Relaxed structures: Im-3m Mo(111) on P-6m2 WC(10-11)

4 cells of Mo(111) on 6 of WC(10-11), with [1-21] along [10-1-2]; the film is strained by −1.8% and −2.1% in the plane and +1.7% along its normal. The learned potential PET-MAD placed the film on the substrate, for up to three pairs of terminations. DFT then relaxed up to 6 Å on each side of the interface, with the rest of the substrate held and the rest of the film rigid, and the same atoms of each slab alone.

The interface (C42Mo52W42), relaxed in r2SCAN+rVV10:
136
Lattice="0 7.5774 0 -8.7147 0 0 0 0 38.4" pbc="T T F"
C -5.812 2.945 7.221
C -2.908 2.945 7.221
C -0.003 2.945 7.221
C -7.265 6.734 7.221
C -4.36 6.734 7.221
C -1.455 6.734 7.221
W -7.26 1.397 7.508
W -4.355 1.397 7.508
W -1.45 1.397 7.508
W -8.713 5.185 7.508
W -5.808 5.185 7.508
W -2.903 5.185 7.508
C -5.81 0.858 9.064
C -2.905 0.858 9.064
C -0.001 0.858 9.064
C -7.263 4.646 9.064
C -4.358 4.646 9.064
C -1.453 4.646 9.064
W -5.811 3.023 9.356
W -2.906 3.023 9.356
W -0.001 3.023 9.356
W -7.263 6.812 9.356
W -4.358 6.812 9.356
W -1.453 6.812 9.356
C -7.264 2.512 10.959
C -4.359 2.512 10.959
C -1.454 2.512 10.959
C -5.811 6.301 10.959
C -2.906 6.301 10.959
C -0.001 6.301 10.959
W -5.81 0.901 11.263
W -2.905 0.901 11.263
W 0 0.901 11.263
W -7.262 4.69 11.263
W -4.357 4.69 11.263
W -1.452 4.69 11.263
C -7.262 0.393 12.842
C -4.357 0.393 12.842
C -1.452 0.393 12.842
C -5.81 4.182 12.842
C -2.905 4.182 12.842
C 0 4.182 12.842
W -7.262 2.566 13.156
W -4.357 2.566 13.156
W -1.452 2.566 13.156
W -5.81 6.355 13.156
W -2.905 6.355 13.156
W 0 6.355 13.156
C -8.708 2.056 14.724
C -5.81 2.068 14.736
C -2.912 2.056 14.724
C -1.452 5.839 14.724
C -7.257 5.851 14.735
C -4.362 5.851 14.735
W -7.255 0.45 15.032
W -4.364 0.45 15.033
W -1.452 0.439 15.024
W -8.707 4.234 15.029
W -5.81 4.244 15.039
W -2.912 4.234 15.029
C -7.259 3.741 16.619
C -4.36 3.741 16.619
C -1.452 3.697 16.577
C -8.713 7.507 16.581
C -5.81 7.541 16.644
C -2.906 7.507 16.581
W -8.701 2.096 16.906
W -5.81 2.141 16.943
W -2.918 2.096 16.906
W -7.259 5.921 16.935
W -4.36 5.921 16.935
W -1.452 5.868 16.901
C -1.451 1.518 18.495
C -7.278 1.646 18.498
C -4.341 1.647 18.498
C -2.849 5.341 18.491
C -0.056 5.34 18.491
C -5.81 5.469 18.507
W -1.452 3.658 18.712
W -2.901 7.538 18.739
W -0.003 7.537 18.738
W -7.285 3.832 18.799
W -4.335 3.833 18.8
W -5.81 0.086 18.851
Mo -1.454 5.765 20.291
Mo -8.033 1.882 20.492
Mo -3.592 1.881 20.494
Mo -5.812 5.55 20.59
Mo -5.812 3.057 21.308
Mo -7.938 6.913 21.344
Mo -3.686 6.912 21.343
Mo -1.455 3.162 21.382
Mo -5.812 0.587 22.217
Mo -1.455 0.589 22.214
Mo -7.998 4.404 22.222
Mo -3.626 4.404 22.222
Mo -1.455 5.652 23.135
Mo -7.989 1.845 23.192
Mo -3.635 1.844 23.193
Mo -5.812 5.607 23.233
Mo -5.812 3.09 24.081
Mo -1.455 3.109 24.067
Mo -7.994 6.891 24.076
Mo -3.63 6.891 24.076
Mo -5.812 0.577 25.016
Mo -1.454 0.581 24.997
Mo -7.999 4.372 25.018
Mo -3.624 4.372 25.018
Mo -7.991 1.828 25.907
Mo -3.634 1.828 25.907
Mo -5.812 5.617 25.907
Mo -1.455 5.617 25.907
Mo -5.811 3.093 26.871
Mo -1.454 3.093 26.871
Mo -7.99 6.882 26.871
Mo -3.632 6.882 26.871
Mo -5.81 0.567 27.773
Mo -1.453 0.567 27.773
Mo -7.989 4.355 27.773
Mo -3.632 4.355 27.773
Mo -7.988 1.832 28.692
Mo -3.631 1.832 28.692
Mo -5.809 5.621 28.692
Mo -1.452 5.621 28.692
Mo -5.808 3.095 29.689
Mo -1.45 3.095 29.689
Mo -7.987 6.884 29.689
Mo -3.629 6.884 29.689
Mo -5.807 0.567 30.469
Mo -1.45 0.567 30.469
Mo -7.986 4.356 30.469
Mo -3.629 4.356 30.469
Mo -7.984 1.832 31.194
Mo -3.627 1.832 31.194
Mo -5.806 5.621 31.194
Mo -1.448 5.621 31.194

The strained slab of Im-3m Mo(111) alone (Mo52), relaxed in r2SCAN+rVV10:
52
Lattice="0 7.5774 0 -8.7147 0 0 0 0 24" pbc="T T F"
Mo -7.992 1.845 6.711
Mo -3.635 1.845 6.711
Mo -5.814 5.633 6.711
Mo -1.456 5.633 6.711
Mo -5.814 3.112 7.452
Mo -1.456 3.112 7.452
Mo -7.993 6.901 7.452
Mo -3.635 6.901 7.452
Mo -5.814 0.608 8.214
Mo -1.456 0.608 8.214
Mo -7.993 4.396 8.214
Mo -3.635 4.396 8.214
Mo -7.993 1.834 9.214
Mo -3.635 1.834 9.214
Mo -5.814 5.623 9.214
Mo -1.457 5.623 9.214
Mo -5.814 3.101 10.116
Mo -1.457 3.101 10.116
Mo -7.993 6.89 10.116
Mo -3.635 6.89 10.116
Mo -5.814 0.575 11.083
Mo -1.456 0.575 11.083
Mo -7.992 4.364 11.083
Mo -3.635 4.364 11.083
Mo -7.993 1.823 11.992
Mo -3.635 1.823 11.992
Mo -5.814 5.611 11.992
Mo -1.457 5.611 11.992
Mo -5.813 3.087 12.956
Mo -1.456 3.087 12.956
Mo -7.992 6.876 12.956
Mo -3.635 6.876 12.956
Mo -5.812 0.561 13.858
Mo -1.455 0.561 13.858
Mo -7.991 4.35 13.858
Mo -3.634 4.35 13.858
Mo -7.99 1.826 14.777
Mo -3.632 1.826 14.777
Mo -5.811 5.615 14.777
Mo -1.454 5.615 14.777
Mo -5.81 3.089 15.774
Mo -1.452 3.089 15.774
Mo -7.989 6.878 15.774
Mo -3.631 6.878 15.774
Mo -5.809 0.561 16.554
Mo -1.452 0.561 16.554
Mo -7.988 4.35 16.554
Mo -3.631 4.35 16.554
Mo -7.986 1.826 17.279
Mo -3.629 1.826 17.279
Mo -5.808 5.615 17.279
Mo -1.45 5.615 17.279
